Relaxed surfaces of Hf5In5Ru8 (C2/m)

Miller indices refer to the conventional cell with roughly a = 6.5 Å, b = 6.5 Å, c = 15.4 Å, beta = 96.0°. A slab's termination, or an adsorbate's site, needn't be the most stable one. Unless it was free, the lattice is the bulk crystal's, which may come from another functional.

A (001) slab (Hf5In5Ru8), relaxed in r2SCAN:
18
Lattice="4.5506 0 0 -0.0448 4.5504 0 0 0 27.8474" pbc="T T F"
In 0 0 7.523
In 2.253 2.275 7.55
Ru 2.275 0 9.112
Ru -0.022 2.275 9.112
Hf 0 0 10.685
Hf 2.253 2.275 10.741
Ru 2.275 0 12.275
Ru -0.022 2.275 12.275
Hf 0 0 13.924
In 2.253 2.275 13.924
Ru 2.275 0 15.572
Ru -0.022 2.275 15.572
Hf 2.253 2.275 17.106
Hf 0 0 17.162
Ru 2.275 0 18.735
Ru -0.022 2.275 18.735
In 0 0 20.324
In 2.253 2.275 20.298

A (001) slab with CO added as an adsorbate (CHf10In10ORu16), relaxed in r2SCAN with the first 20 atoms held:
38
Lattice="4.5058 4.5504 0 -4.5954 4.5504 0 0 0 27.8474" pbc="T T F"
In 0 0 6.273
In -2.298 2.275 6.3
In 2.253 2.275 6.3
In -0.045 4.55 6.273
Ru -0.022 2.275 7.862
Ru -2.32 4.55 7.862
Ru 2.23 4.55 7.862
Ru -0.067 6.826 7.862
Hf 0 0 9.435
Hf -0.045 4.55 9.435
Hf -2.298 2.275 9.491
Hf 2.253 2.275 9.491
Ru -0.022 2.275 11.025
Ru -2.32 4.55 11.025
Ru 2.23 4.55 11.025
Ru -0.067 6.826 11.025
Hf 0 0 12.674
In -2.298 2.275 12.674
In 2.253 2.275 12.674
Hf -0.045 4.55 12.674
Ru -0.022 2.275 14.321
Ru -2.32 4.55 14.321
Ru 2.23 4.55 14.321
Ru -0.067 6.826 14.321
Hf 0 0 15.917
Hf -2.298 2.275 15.863
Hf 2.253 2.275 15.855
Hf -0.045 4.55 15.917
Ru -0.009 2.276 17.484
Ru 2.23 4.537 17.484
Ru -2.32 4.563 17.485
Ru -0.081 6.825 17.485
In 2.208 6.825 19.029
In -0.044 4.55 19.07
In 4.505 4.55 19.068
In -2.343 6.824 19.072
C -2.348 6.818 21.464
O -2.356 6.792 22.599
